Relaxed surfaces of NbCr2 (Fd-3m)

Miller indices refer to the conventional cell with roughly a = 7.0 Å. A slab's termination, or an adsorbate's site, needn't be the most stable one. Unless it was free, the lattice is the bulk crystal's, which may come from another functional.

A (110) slab with O added as an adsorbate (32 Cr, 16 Nb and 1 O atoms), relaxed in RPBE with the first 24 atoms held:
49
Lattice="4.9412 6.9879 0 -4.9412 6.9879 0 0 0 23.4271" pbc="T T F"
Cr -1.235 1.791 6.413
Cr 1.235 5.197 6.413
Cr -1.235 8.779 6.413
Cr 1.235 12.185 6.413
Cr 0 0 7.325
Cr -2.471 6.988 7.325
Cr 0 6.988 7.325
Cr 2.471 6.988 7.325
Nb 1.235 2.59 7.436
Nb -1.235 4.398 7.436
Nb 1.235 9.578 7.436
Nb -1.235 11.386 7.436
Cr -1.235 1.747 8.611
Cr -3.706 5.241 8.611
Cr 1.235 5.241 8.611
Cr -1.235 8.735 8.611
Cr -2.471 3.494 9.846
Cr 0 3.494 9.846
Cr 2.471 3.494 9.846
Nb -1.235 6.114 9.846
Nb 3.706 6.114 9.846
Nb -3.706 7.861 9.846
Nb 1.235 7.861 9.846
Cr 0 10.482 9.846
Cr -1.227 1.738 11.054
Cr -3.706 5.254 11.067
Cr 1.235 5.254 11.059
Cr -1.243 8.726 11.054
Nb 1.235 2.636 12.345
Nb -1.252 4.362 12.311
Cr -4.938 6.983 12.329
Cr -2.473 6.983 12.329
Cr -0.003 6.966 12.288
Cr 2.474 6.966 12.288
Nb 1.235 9.605 12.314
Nb -1.218 11.35 12.311
Cr 1.235 5.223 13.627
Cr -1.192 8.716 13.594
Cr 3.662 8.716 13.594
Cr 1.235 12.224 13.667
Nb 1.235 7.739 14.639
Cr -2.341 3.429 14.663
Nb -1.305 6.137 14.672
Nb 3.776 6.137 14.672
Nb -3.706 8.017 14.724
Cr -0.129 10.417 14.663
Cr -0.095 3.611 14.811
Cr -2.375 10.598 14.811
O 1.235 2.738 15.864

A (110) slab with O added as an adsorbate (32 Cr, 16 Nb and 1 O atoms), relaxed in RPBE with the first 24 atoms held:
49
Lattice="4.9412 6.9879 0 -4.9412 6.9879 0 0 0 23.4271" pbc="T T F"
Cr -2.471 3.494 6.237
Cr 0 3.494 6.237
Cr 2.471 3.494 6.237
Nb -1.235 6.135 6.248
Nb 3.706 6.135 6.248
Nb -3.706 7.841 6.248
Nb 1.235 7.841 6.248
Cr 0 10.482 6.237
Cr -1.235 1.762 7.284
Cr 1.235 5.226 7.284
Cr -1.235 8.75 7.284
Cr 1.235 12.214 7.284
Cr 0 0 8.611
Nb 1.235 2.62 8.611
Nb -1.235 4.367 8.611
Cr -2.471 6.988 8.611
Cr 0 6.988 8.611
Cr 2.471 6.988 8.611
Nb 1.235 9.608 8.611
Nb -1.235 11.355 8.611
Cr -1.235 1.747 9.846
Cr -3.706 5.241 9.846
Cr 1.235 5.241 9.846
Cr -1.235 8.735 9.846
Cr 0 3.494 11.049
Cr 2.47 3.499 11.05
Cr 2.471 10.477 11.05
Nb -1.237 6.117 11.07
Nb 3.705 6.115 11.07
Nb -3.704 7.859 11.07
Nb 1.236 7.86 11.07
Cr 0 10.482 11.06
Cr -1.218 1.74 12.333
Cr 1.218 5.248 12.333
Cr -1.226 8.745 12.33
Cr 1.226 12.219 12.33
Nb 1.262 2.594 13.47
Nb -1.262 4.394 13.47
Nb 1.264 9.535 13.522
Nb -1.264 11.429 13.522
Cr -4.891 6.964 13.611
Cr -2.471 6.988 13.598
Cr -0.05 7.012 13.611
Cr 2.471 6.988 13.579
Cr -1.12 1.765 14.502
Cr 1.12 5.223 14.502
Cr -1.139 8.904 14.557
Cr 1.139 12.059 14.557
O 0 10.482 15.009

A (111) slab with O added as an adsorbate (36 Cr, 18 Nb and 1 O atoms), relaxed in RPBE with the first 27 atoms held:
55
Lattice="0 8.5584 0 -7.4118 4.2792 0 0 0 25.3705" pbc="T T F"
Nb -1.235 0.713 6.336
Nb -3.706 4.992 6.336
Nb -6.176 9.272 6.336
Cr -6.176 3.566 6.776
Cr -1.235 3.566 6.776
Cr -3.706 7.845 6.776
Nb -3.706 2.14 7.185
Nb -6.176 6.419 7.185
Nb -1.235 6.419 7.185
Cr -0.004 0.003 8.696
Cr -1.235 2.134 8.696
Cr -4.937 4.282 8.696
Cr -2.475 4.282 8.696
Cr -3.706 6.414 8.696
Cr -7.407 8.561 8.696
Cr -4.946 8.561 8.696
Cr -2.466 8.561 8.696
Cr -6.176 10.693 8.696
Nb -3.706 2.14 10.174
Nb -6.176 6.419 10.174
Nb -1.235 6.419 10.174
Cr -1.235 0.713 10.679
Cr -3.706 4.992 10.679
Cr -6.176 9.272 10.679
Nb -6.176 3.566 11.183
Nb -1.235 3.566 11.183
Nb -3.706 7.845 11.183
Cr -2.465 1.424 12.714
Cr -0.002 1.425 12.717
Cr -3.706 3.572 12.714
Cr -4.939 5.704 12.717
Cr -2.476 5.703 12.714
Cr -6.176 7.848 12.717
Cr -1.235 7.851 12.714
Cr -7.407 9.982 12.714
Cr -4.946 9.982 12.714
Nb -1.243 3.571 14.202
Nb -3.698 7.85 14.202
Nb -6.176 12.115 14.202
Cr -3.706 2.14 14.735
Cr -1.235 6.419 14.735
Cr -6.176 6.419 14.761
Nb -1.204 0.731 15.294
Nb -3.737 5.01 15.294
Nb -6.176 9.236 15.294
Cr -2.437 2.898 16.633
Cr -1.258 4.94 16.633
Cr -2.504 7.178 16.633
Cr -3.683 9.219 16.633
Cr -7.355 11.418 16.633
Cr -4.998 11.418 16.633
Cr -0.07 2.893 16.723
Cr -6.176 4.911 16.723
Cr -4.871 7.173 16.723
O -6.177 6.419 17.877

A (111) slab with O added as an adsorbate (36 Cr, 18 Nb and 1 O atoms), relaxed in RPBE with the first 27 atoms held:
55
Lattice="0 8.5584 0 -7.4118 4.2792 0 0 0 25.3705" pbc="T T F"
Cr -4.986 2.879 6.236
Cr -2.425 2.879 6.236
Cr -0.045 2.879 6.236
Cr -6.176 4.94 6.236
Cr -1.235 4.94 6.236
Cr -4.896 7.158 6.236
Cr -2.516 7.158 6.236
Cr -3.706 9.22 6.236
Cr -7.367 11.437 6.236
Nb -1.235 0.713 7.586
Nb -3.706 4.992 7.586
Nb -6.176 9.272 7.586
Cr -3.706 2.14 8.148
Cr -6.176 6.419 8.148
Cr -1.235 6.419 8.148
Nb -6.176 3.566 8.677
Nb -1.235 3.566 8.677
Nb -3.706 7.845 8.677
Cr -2.471 1.426 10.174
Cr 0 1.426 10.174
Cr -3.706 3.566 10.174
Cr -4.941 5.706 10.174
Cr -2.471 5.706 10.174
Cr 0 5.706 10.174
Cr -6.176 7.845 10.174
Cr -1.235 7.845 10.174
Cr -4.941 9.985 10.174
Nb -6.178 3.567 11.7
Nb -1.234 3.565 11.699
Nb -3.711 7.84 11.695
Cr -1.231 0.717 12.204
Cr -3.705 4.98 12.206
Cr -6.18 9.271 12.202
Nb -3.702 2.142 12.716
Nb -6.179 6.417 12.742
Nb -1.232 6.418 12.712
Cr -0.013 0.025 14.205
Cr -1.235 2.136 14.193
Cr -4.933 4.282 14.197
Cr -2.461 4.288 14.215
Cr -3.706 6.42 14.19
Cr -4.912 8.548 14.2
Cr -2.497 8.549 14.194
Cr -7.383 8.569 14.193
Cr -6.163 10.695 14.175
Nb -1.27 6.448 15.67
Nb -3.679 10.662 15.687
Nb -6.115 6.483 15.776
Cr -6.163 3.585 16.043
Cr -1.22 3.601 16.067
Cr -3.574 7.91 16.31
Nb -6.183 9.421 16.53
Nb -1.242 0.737 16.567
Nb -3.687 5.043 16.589
O -4.671 6.728 17.295

A (311) slab with H added as an adsorbate (64 Cr, 1 H and 32 Nb atoms), relaxed in RPBE with the first 54 atoms held:
97
Lattice="9.8824 0 0 0 16.3881 0 0 0 23.2077" pbc="T T F"
Cr 3.706 3.445 6.47
Cr 8.647 3.445 6.47
Nb 3.706 15.52 6.973
Nb 8.647 15.52 6.973
Nb 1.235 6.922 7.057
Nb 6.176 6.922 7.057
Cr 2.477 1.573 7.298
Cr 4.934 1.573 7.298
Cr 7.419 1.573 7.298
Cr 9.876 1.573 7.298
Cr 3.706 5.49 7.281
Cr 8.647 5.49 7.281
Cr 0.214 9.532 7.253
Cr 2.256 9.532 7.253
Cr 5.155 9.532 7.253
Cr 7.198 9.532 7.253
Cr 1.235 13.858 7.295
Cr 6.176 13.858 7.295
Nb 3.706 12.366 7.504
Nb 8.647 12.366 7.504
Nb 1.235 4.089 7.63
Nb 6.176 4.089 7.63
Cr 1.235 16.197 8.143
Cr 6.176 16.197 8.143
Cr 3.706 7.674 8.185
Cr 8.647 7.674 8.185
Nb 1.235 11.524 8.878
Nb 6.176 11.524 8.878
Cr 3.706 10.029 9.141
Cr 8.647 10.029 9.141
Cr 0.013 14.218 9.148
Cr 2.458 14.218 9.148
Cr 4.954 14.218 9.148
Cr 7.399 14.218 9.148
Nb 3.706 3.362 9.219
Nb 8.647 3.362 9.219
Cr 0.004 5.945 9.433
Cr 2.467 5.945 9.433
Cr 4.945 5.945 9.433
Cr 7.408 5.945 9.433
Cr 1.235 1.917 9.479
Cr 6.176 1.917 9.479
Nb 3.706 0.408 9.619
Nb 8.647 0.408 9.619
Nb 1.235 8.516 9.581
Nb 6.176 8.516 9.581
Cr 3.706 12.289 10.221
Cr 8.647 12.289 10.221
Cr 1.235 4.099 10.487
Cr 6.176 4.099 10.487
Nb 3.706 7.872 11.127
Nb 8.647 7.872 11.127
Nb 1.235 15.98 11.088
Nb 6.176 15.98 11.088
Cr 3.706 14.472 11.23
Cr 8.647 14.472 11.23
Cr 0.001 10.448 11.282
Cr 2.469 10.448 11.282
Cr 4.933 10.446 11.268
Cr 7.42 10.446 11.268
Cr 1.235 6.384 11.5
Nb 1.235 13.033 11.488
Nb 6.176 13.022 11.491
Cr 2.481 2.183 11.57
Cr 4.928 2.177 11.565
Cr 7.425 2.177 11.565
Cr 9.872 2.183 11.57
Cr 6.176 6.378 11.596
Nb 3.696 4.869 11.818
Nb 8.657 4.869 11.818
Cr 1.235 8.707 12.512
Cr 6.176 8.717 12.522
Cr 3.701 0.196 12.569
Cr 8.652 0.196 12.569
Nb 3.705 12.294 13.08
Nb 8.648 12.294 13.08
Nb 1.235 4.131 13.237
Nb 6.176 4.05 13.204
Cr 3.708 2.568 13.408
Cr 8.645 2.568 13.408
Cr 4.708 6.813 13.381
Cr 7.645 6.813 13.381
Cr 1.235 10.938 13.441
Cr 6.176 10.865 13.414
Cr 0.006 14.829 13.406
Cr 2.465 14.829 13.406
Cr 4.947 14.814 13.406
Cr 7.406 14.814 13.406
Cr 2.508 6.853 13.498
Cr 9.845 6.853 13.498
Nb 3.697 9.431 13.647
Nb 8.656 9.431 13.647
Nb 1.235 0.917 13.719
Nb 6.176 0.877 13.721
Cr 1.235 12.912 14.242
Cr 6.176 12.96 14.229
H 1.235 5.844 14.485

A (311) slab with H added as an adsorbate (64 Cr, 1 H and 32 Nb atoms), relaxed in RPBE with the first 54 atoms held:
97
Lattice="9.8824 0 0 0 16.3881 0 0 0 23.2077" pbc="T T F"
Cr 3.706 3.445 6.47
Cr 8.647 3.445 6.47
Nb 3.706 15.52 6.973
Nb 8.647 15.52 6.973
Nb 1.235 6.922 7.057
Nb 6.176 6.922 7.057
Cr 2.477 1.573 7.298
Cr 4.934 1.573 7.298
Cr 7.419 1.573 7.298
Cr 9.876 1.573 7.298
Cr 3.706 5.49 7.281
Cr 8.647 5.49 7.281
Cr 0.214 9.532 7.253
Cr 2.256 9.532 7.253
Cr 5.155 9.532 7.253
Cr 7.198 9.532 7.253
Cr 1.235 13.858 7.295
Cr 6.176 13.858 7.295
Nb 3.706 12.366 7.504
Nb 8.647 12.366 7.504
Nb 1.235 4.089 7.63
Nb 6.176 4.089 7.63
Cr 1.235 16.197 8.143
Cr 6.176 16.197 8.143
Cr 3.706 7.674 8.185
Cr 8.647 7.674 8.185
Nb 1.235 11.524 8.878
Nb 6.176 11.524 8.878
Cr 3.706 10.029 9.141
Cr 8.647 10.029 9.141
Cr 0.013 14.218 9.148
Cr 2.458 14.218 9.148
Cr 4.954 14.218 9.148
Cr 7.399 14.218 9.148
Nb 3.706 3.362 9.219
Nb 8.647 3.362 9.219
Cr 0.004 5.945 9.433
Cr 2.467 5.945 9.433
Cr 4.945 5.945 9.433
Cr 7.408 5.945 9.433
Cr 1.235 1.917 9.479
Cr 6.176 1.917 9.479
Nb 3.706 0.408 9.619
Nb 8.647 0.408 9.619
Nb 1.235 8.516 9.581
Nb 6.176 8.516 9.581
Cr 3.706 12.289 10.221
Cr 8.647 12.289 10.221
Cr 1.235 4.099 10.487
Cr 6.176 4.099 10.487
Nb 3.706 7.872 11.127
Nb 8.647 7.872 11.127
Nb 1.235 15.98 11.088
Nb 6.176 15.98 11.088
Cr 3.706 14.476 11.231
Cr 8.649 14.475 11.235
Cr 2.478 10.442 11.273
Cr 4.937 10.441 11.275
Cr 7.413 10.442 11.275
Cr 9.877 10.44 11.273
Cr 2.501 2.168 11.513
Cr 4.923 2.175 11.52
Nb 1.232 13.021 11.485
Nb 6.177 13.026 11.486
Cr 7.421 2.172 11.572
Cr 9.879 2.175 11.575
Cr 1.232 6.361 11.566
Cr 6.179 6.357 11.567
Nb 8.645 4.846 11.836
Nb 3.707 4.855 11.829
Cr 1.241 8.706 12.526
Cr 6.173 8.709 12.527
Cr 3.711 0.222 12.555
Cr 8.655 0.199 12.595
Nb 3.705 12.299 13.074
Nb 8.639 12.292 13.075
Nb 1.315 3.995 13.231
Nb 6.112 3.986 13.227
Cr 8.639 2.543 13.41
Cr 9.674 6.818 13.445
Cr 1.23 10.884 13.42
Cr 6.174 10.9 13.433
Cr 0.009 14.8 13.414
Cr 2.452 14.826 13.394
Cr 4.937 14.829 13.404
Cr 7.396 14.824 13.405
Cr 2.705 6.85 13.464
Cr 7.641 6.844 13.45
Cr 4.715 6.862 13.459
Cr 3.741 2.529 13.553
Nb 8.644 9.456 13.646
Nb 1.31 0.938 13.719
Nb 6.121 0.924 13.737
Nb 3.705 9.468 13.651
Cr 1.222 12.944 14.228
Cr 6.178 12.932 14.23
H 2.148 2.661 14.579

A (311) slab with H added as an adsorbate (64 Cr, 1 H and 32 Nb atoms), relaxed in RPBE with the first 54 atoms held:
97
Lattice="9.8824 0 0 0 16.3881 0 0 0 23.2077" pbc="T T F"
Cr 3.706 3.445 6.47
Cr 8.647 3.445 6.47
Nb 3.706 15.52 6.973
Nb 8.647 15.52 6.973
Nb 1.235 6.922 7.057
Nb 6.176 6.922 7.057
Cr 2.477 1.573 7.298
Cr 4.934 1.573 7.298
Cr 7.419 1.573 7.298
Cr 9.876 1.573 7.298
Cr 3.706 5.49 7.281
Cr 8.647 5.49 7.281
Cr 0.214 9.532 7.253
Cr 2.256 9.532 7.253
Cr 5.155 9.532 7.253
Cr 7.198 9.532 7.253
Cr 1.235 13.858 7.295
Cr 6.176 13.858 7.295
Nb 3.706 12.366 7.504
Nb 8.647 12.366 7.504
Nb 1.235 4.089 7.63
Nb 6.176 4.089 7.63
Cr 1.235 16.197 8.143
Cr 6.176 16.197 8.143
Cr 3.706 7.674 8.185
Cr 8.647 7.674 8.185
Nb 1.235 11.524 8.878
Nb 6.176 11.524 8.878
Cr 3.706 10.029 9.141
Cr 8.647 10.029 9.141
Cr 0.013 14.218 9.148
Cr 2.458 14.218 9.148
Cr 4.954 14.218 9.148
Cr 7.399 14.218 9.148
Nb 3.706 3.362 9.219
Nb 8.647 3.362 9.219
Cr 0.004 5.945 9.433
Cr 2.467 5.945 9.433
Cr 4.945 5.945 9.433
Cr 7.408 5.945 9.433
Cr 1.235 1.917 9.479
Cr 6.176 1.917 9.479
Nb 3.706 0.408 9.619
Nb 8.647 0.408 9.619
Nb 1.235 8.516 9.581
Nb 6.176 8.516 9.581
Cr 3.706 12.289 10.221
Cr 8.647 12.289 10.221
Cr 1.235 4.099 10.487
Cr 6.176 4.099 10.487
Nb 3.706 7.872 11.127
Nb 8.647 7.872 11.127
Nb 1.235 15.98 11.088
Nb 6.176 15.98 11.088
Cr 3.706 14.472 11.232
Cr 8.647 14.472 11.232
Cr -0.001 10.443 11.279
Cr 2.471 10.443 11.279
Cr 4.934 10.445 11.269
Cr 7.419 10.445 11.269
Nb 1.235 13.038 11.498
Nb 6.176 13.023 11.485
Cr 2.487 2.184 11.553
Cr 4.928 2.169 11.556
Cr 7.425 2.169 11.556
Cr 9.866 2.184 11.553
Cr 1.235 6.365 11.564
Cr 6.176 6.365 11.57
Nb 3.707 4.868 11.827
Nb 8.646 4.868 11.827
Cr 1.235 8.707 12.514
Cr 6.176 8.708 12.522
Cr 3.704 0.204 12.566
Cr 8.649 0.204 12.566
Nb 3.709 12.297 13.077
Nb 8.644 12.297 13.077
Nb 6.176 4.019 13.199
Nb 1.235 4.052 13.213
Cr 3.687 2.546 13.415
Cr 8.666 2.546 13.415
Cr 1.235 10.933 13.446
Cr 6.176 10.866 13.408
Cr 2.5 14.83 13.44
Cr 4.949 14.8 13.409
Cr 7.404 14.8 13.409
Cr 9.853 14.83 13.44
Cr 4.721 6.846 13.46
Cr 7.632 6.846 13.46
Cr 2.678 6.855 13.461
Cr 9.675 6.855 13.461
Nb 3.71 9.455 13.646
Nb 8.643 9.455 13.646
Nb 1.235 0.927 13.711
Nb 6.176 0.871 13.725
Cr 1.235 12.843 14.229
Cr 6.176 12.963 14.235
H 1.235 15.48 14.634

A (311) slab (64 Cr and 32 Nb atoms), relaxed in RPBE with the first 54 atoms held:
96
Lattice="9.8824 0 0 0 16.3881 0 0 0 23.2077" pbc="T T F"
Cr 3.706 3.445 6.47
Cr 8.647 3.445 6.47
Nb 3.706 15.52 6.973
Nb 8.647 15.52 6.973
Nb 1.235 6.922 7.057
Nb 6.176 6.922 7.057
Cr 2.477 1.573 7.298
Cr 4.934 1.573 7.298
Cr 7.419 1.573 7.298
Cr 9.876 1.573 7.298
Cr 3.706 5.49 7.281
Cr 8.647 5.49 7.281
Cr 0.214 9.532 7.253
Cr 2.256 9.532 7.253
Cr 5.155 9.532 7.253
Cr 7.198 9.532 7.253
Cr 1.235 13.858 7.295
Cr 6.176 13.858 7.295
Nb 3.706 12.366 7.504
Nb 8.647 12.366 7.504
Nb 1.235 4.089 7.63
Nb 6.176 4.089 7.63
Cr 1.235 16.197 8.143
Cr 6.176 16.197 8.143
Cr 3.706 7.674 8.185
Cr 8.647 7.674 8.185
Nb 1.235 11.524 8.878
Nb 6.176 11.524 8.878
Cr 3.706 10.029 9.141
Cr 8.647 10.029 9.141
Cr 0.013 14.218 9.148
Cr 2.458 14.218 9.148
Cr 4.954 14.218 9.148
Cr 7.399 14.218 9.148
Nb 3.706 3.362 9.219
Nb 8.647 3.362 9.219
Cr 0.004 5.945 9.433
Cr 2.467 5.945 9.433
Cr 4.945 5.945 9.433
Cr 7.408 5.945 9.433
Cr 1.235 1.917 9.479
Cr 6.176 1.917 9.479
Nb 3.706 0.408 9.619
Nb 8.647 0.408 9.619
Nb 1.235 8.516 9.581
Nb 6.176 8.516 9.581
Cr 3.706 12.289 10.221
Cr 8.647 12.289 10.221
Cr 1.235 4.099 10.487
Cr 6.176 4.099 10.487
Nb 3.706 7.872 11.127
Nb 8.647 7.872 11.127
Nb 1.235 15.98 11.088
Nb 6.176 15.98 11.088
Cr 3.706 14.472 11.229
Cr 8.647 14.472 11.229
Cr 2.474 10.443 11.276
Cr 4.935 10.444 11.273
Cr 7.418 10.444 11.273
Cr 9.879 10.443 11.276
Nb 1.235 13.026 11.489
Nb 6.176 13.025 11.488
Cr 2.484 2.171 11.559
Cr 4.929 2.17 11.559
Cr 7.424 2.17 11.559
Cr 9.869 2.171 11.559
Cr 1.235 6.361 11.565
Cr 6.176 6.363 11.57
Nb 3.706 4.864 11.829
Nb 8.647 4.864 11.829
Cr 1.235 8.709 12.525
Cr 6.176 8.714 12.522
Cr 3.705 0.192 12.565
Cr 8.648 0.192 12.565
Nb 3.706 12.3 13.078
Nb 8.647 12.3 13.078
Nb 1.235 4.025 13.203
Nb 6.176 4.022 13.204
Cr 3.707 2.529 13.415
Cr 8.646 2.529 13.415
Cr 1.235 10.895 13.427
Cr 6.176 10.894 13.424
Cr 0.006 14.816 13.408
Cr 2.464 14.816 13.408
Cr 4.948 14.814 13.408
Cr 7.405 14.814 13.408
Cr 4.722 6.85 13.454
Cr 7.631 6.85 13.454
Cr 2.683 6.857 13.46
Cr 9.67 6.857 13.46
Nb 3.707 9.465 13.65
Nb 8.646 9.465 13.65
Nb 1.235 0.876 13.732
Nb 6.176 0.872 13.733
Cr 1.235 12.94 14.235
Cr 6.176 12.941 14.236

A (110) slab with H added as an adsorbate (24 Cr, 1 H and 12 Nb atoms), relaxed in RPBE with the first 16 atoms held:
37
Lattice="4.9412 6.9879 0 -4.9412 6.9879 0 0 0 20.9565" pbc="T T F"
Cr -1.235 1.809 6.431
Cr 1.235 5.179 6.431
Cr -1.235 8.796 6.431
Cr 1.235 12.167 6.431
Cr 0 0 7.334
Cr -2.471 6.988 7.334
Cr 0 6.988 7.334
Cr 2.471 6.988 7.334
Nb 1.235 2.592 7.457
Nb -1.235 4.396 7.457
Nb 1.235 9.58 7.457
Nb -1.235 11.384 7.457
Cr -1.235 1.747 8.611
Cr -3.706 5.241 8.611
Cr 1.235 5.241 8.611
Cr -1.235 8.735 8.611
Nb -3.723 7.851 9.84
Nb 1.253 7.851 9.84
Cr -2.469 3.491 9.908
Cr -0.002 3.491 9.908
Nb -1.235 6.139 9.855
Nb 3.706 6.105 9.869
Cr -2.478 10.46 9.893
Cr 0.008 10.46 9.893
Cr 1.27 5.242 11.153
Cr -1.235 8.705 11.178
Cr 3.706 8.715 11.182
Cr 1.201 12.23 11.153
Nb -1.235 4.496 12.213
Cr -4.861 6.906 12.246
Cr 2.39 6.906 12.246
Nb -1.235 11.245 12.228
Nb 1.157 2.622 12.251
Cr -2.58 7.156 12.28
Cr 0.109 7.156 12.28
Nb 1.314 9.61 12.251
H -1.235 6.298 13.271

A (110) slab with H added as an adsorbate (24 Cr, 1 H and 12 Nb atoms), relaxed in RPBE with the first 16 atoms held:
37
Lattice="4.9412 6.9879 0 -4.9412 6.9879 0 0 0 20.9565" pbc="T T F"
Cr -1.235 1.809 6.431
Cr 1.235 5.179 6.431
Cr -1.235 8.796 6.431
Cr 1.235 12.167 6.431
Cr 0 0 7.334
Cr -2.471 6.988 7.334
Cr 0 6.988 7.334
Cr 2.471 6.988 7.334
Nb 1.235 2.592 7.457
Nb -1.235 4.396 7.457
Nb 1.235 9.58 7.457
Nb -1.235 11.384 7.457
Cr -1.235 1.747 8.611
Cr -3.706 5.241 8.611
Cr 1.235 5.241 8.611
Cr -1.235 8.735 8.611
Nb -1.228 6.106 9.848
Nb 1.228 7.869 9.848
Cr -2.471 3.494 9.921
Cr -0.003 3.466 9.914
Cr 2.471 3.494 9.888
Nb 3.697 6.128 9.851
Nb -3.697 7.848 9.851
Cr 0.003 10.51 9.914
Cr 1.214 5.219 11.133
Cr -1.214 8.757 11.133
Cr -3.681 5.321 11.179
Cr 3.681 8.655 11.179
Cr 0 0 12.157
Nb -1.176 4.283 12.237
Cr -2.275 6.866 12.239
Cr 2.275 7.11 12.239
Nb 1.176 9.693 12.237
Nb 1.372 2.591 12.291
Cr 0 6.988 12.27
Nb -1.372 11.385 12.291
H 2.471 3.494 13.636

A (110) slab with H added as an adsorbate (24 Cr, 1 H and 12 Nb atoms), relaxed in RPBE with the first 20 atoms held:
37
Lattice="4.9412 6.9879 0 -4.9412 6.9879 0 0 0 20.9565" pbc="T T F"
Cr 0 0 6.228
Cr -2.471 6.988 6.228
Cr 0 6.988 6.228
Cr 2.471 6.988 6.228
Nb 1.235 2.645 6.256
Nb -1.235 4.343 6.256
Nb 1.235 9.633 6.256
Nb -1.235 11.331 6.256
Cr -3.706 5.256 7.306
Cr 1.235 5.256 7.306
Cr -1.235 8.72 7.306
Cr 3.706 8.72 7.306
Cr -2.471 3.494 8.611
Cr 0 3.494 8.611
Cr 2.471 3.494 8.611
Nb -1.235 6.114 8.611
Nb 3.706 6.114 8.611
Nb -3.706 7.861 8.611
Nb 1.235 7.861 8.611
Cr 0 10.482 8.611
Cr 1.245 5.24 9.896
Cr -1.232 8.736 9.922
Cr 3.696 8.736 9.896
Cr 1.232 12.228 9.922
Nb 1.226 2.589 10.999
Nb -1.226 4.399 10.999
Nb 1.235 9.598 11.009
Nb -1.235 11.366 11.009
Cr 0.049 7 11.079
Cr 4.893 6.976 11.079
Cr -2.471 6.988 11.184
Cr 2.471 6.988 11.176
Cr 1.353 5.11 12.045
Cr 3.588 8.866 12.045
Cr -3.604 5.271 12.095
Cr -1.337 8.704 12.095
H -2.471 6.988 12.866

A (111) slab with H added as an adsorbate (24 Cr, 1 H and 12 Nb atoms), relaxed in RPBE with the first 18 atoms held:
37
Lattice="0 8.5584 0 -7.4118 4.2792 0 0 0 21.336" pbc="T T F"
Nb -3.706 2.14 6.287
Nb -6.176 6.419 6.287
Nb -1.235 6.419 6.287
Cr -1.235 0.713 6.687
Cr -3.706 4.992 6.687
Cr -6.176 9.272 6.687
Nb -6.176 3.566 7.163
Nb -1.235 3.566 7.163
Nb -3.706 7.845 7.163
Cr -2.471 1.426 8.662
Cr 0 1.426 8.662
Cr -3.706 3.566 8.662
Cr -4.941 5.706 8.662
Cr -2.471 5.706 8.662
Cr 0 5.706 8.662
Cr -6.176 7.845 8.662
Cr -1.235 7.845 8.662
Cr -4.941 9.985 8.662
Nb -1.241 3.569 10.12
Nb -3.701 7.848 10.12
Nb -6.176 12.118 10.12
Cr -3.706 2.14 10.66
Cr -6.176 6.419 10.663
Cr -1.235 6.419 10.66
Nb -1.22 0.722 11.223
Nb -3.721 5.001 11.223
Nb -6.176 9.254 11.223
Cr -2.414 2.887 12.572
Cr -0.058 2.886 12.627
Cr -6.176 4.926 12.627
Cr -1.236 4.926 12.572
Cr -4.884 7.165 12.627
Cr -2.528 7.166 12.572
Cr -3.705 9.205 12.572
Cr -7.354 11.444 12.572
Cr -4.999 11.444 12.572
H -6.176 6.419 13.791

A (111) slab with H added as an adsorbate (24 Cr, 1 H and 12 Nb atoms), relaxed in RPBE with the first 18 atoms held:
37
Lattice="0 8.5584 0 -7.4118 4.2792 0 0 0 21.336" pbc="T T F"
Cr -4.993 2.883 6.243
Cr -2.418 2.883 6.243
Cr -0.052 2.883 6.243
Cr -6.176 4.932 6.243
Cr -1.235 4.932 6.243
Cr -4.889 7.162 6.243
Cr -2.523 7.162 6.243
Cr -3.706 9.211 6.243
Cr -7.36 11.441 6.243
Nb -1.235 0.713 7.653
Nb -3.706 4.992 7.653
Nb -6.176 9.272 7.653
Cr -3.706 2.14 8.157
Cr -6.176 6.419 8.157
Cr -1.235 6.419 8.157
Nb -6.176 3.566 8.662
Nb -1.235 3.566 8.662
Nb -3.706 7.845 8.662
Cr -2.464 1.429 10.159
Cr -3.706 3.55 10.162
Cr -7.4 5.705 10.154
Cr -4.941 5.695 10.164
Cr -2.474 5.694 10.168
Cr -6.174 7.851 10.17
Cr -1.235 7.865 10.196
Cr -7.41 9.987 10.162
Cr -4.933 9.976 10.158
Nb -1.226 3.542 11.649
Nb -3.698 7.846 11.665
Nb -6.187 12.113 11.688
Cr -3.705 5.017 12.118
Cr -6.127 9.253 12.127
Cr -1.218 9.123 12.19
Nb -3.634 2.103 12.524
Nb -1.242 6.311 12.549
Nb -6.206 6.411 12.519
H -7.097 4.627 13.2

A (111) slab with H added as an adsorbate (24 Cr, 1 H and 12 Nb atoms), relaxed in RPBE with the first 18 atoms held:
37
Lattice="0 8.5584 0 -7.4118 4.2792 0 0 0 21.336" pbc="T T F"
Cr -4.993 2.883 6.243
Cr -2.418 2.883 6.243
Cr -0.052 2.883 6.243
Cr -6.176 4.932 6.243
Cr -1.235 4.932 6.243
Cr -4.889 7.162 6.243
Cr -2.523 7.162 6.243
Cr -3.706 9.211 6.243
Cr -7.36 11.441 6.243
Nb -1.235 0.713 7.653
Nb -3.706 4.992 7.653
Nb -6.176 9.272 7.653
Cr -3.706 2.14 8.157
Cr -6.176 6.419 8.157
Cr -1.235 6.419 8.157
Nb -6.176 3.566 8.662
Nb -1.235 3.566 8.662
Nb -3.706 7.845 8.662
Cr -2.472 1.438 10.165
Cr -3.704 3.568 10.158
Cr -7.401 5.708 10.162
Cr -4.929 5.698 10.16
Cr -2.472 5.703 10.158
Cr -0.011 5.701 10.165
Cr -6.173 7.835 10.162
Cr -1.236 7.863 10.187
Cr -4.957 9.976 10.187
Nb -6.167 3.576 11.671
Nb -1.236 3.566 11.661
Nb -3.71 7.831 11.671
Cr -1.222 9.18 12.13
Cr -6.09 9.306 12.13
Cr -3.754 5.02 12.198
Nb -3.66 2.164 12.531
Nb -6.154 6.406 12.539
Nb -1.234 6.367 12.531
H -2.412 4.245 13.202
